Relaxed crystal structures

ZrNI (P21/m), relaxed in r2SCAN+rVV10:
{"group": "P2_1/m", "cell": {"a": 7.387, "b": 3.942, "c": 9.795, "beta": 92.25}, "sites": [["Zr", "2e", 0.1298, 0.75, 0.0976], ["Zr", "2e", 0.6304, 0.75, 0.094], ["N", "2e", 0.8775, 0.75, 0.9886], ["N", "2e", 0.3715, 0.75, -0.0093], ["I", "2e", 0.8876, 0.75, 0.3349], ["I", "2e", 0.391, 0.25, 0.3025]]}

FeZrI (P-3m1), relaxed in r2SCAN+rVV10:
{"group": "P-3m1", "cell": {"a": 3.834, "c": 11.216}, "sites": [["Zr", "2c", 0, 0, 0.1558], ["Fe", "2d", "1/3", "2/3", 0.9791], ["I", "2d", "1/3", "2/3", 0.3414]]}

FeZrI (P-3m1), no spin, relaxed in r2SCAN+rVV10:
{"group": "P-3m1", "cell": {"a": 3.791, "c": 11.191}, "sites": [["Zr", "2c", 0, 0, 0.1517], ["Fe", "2d", "1/3", "2/3", 0.9872], ["I", "2d", "1/3", "2/3", 0.3405]]}
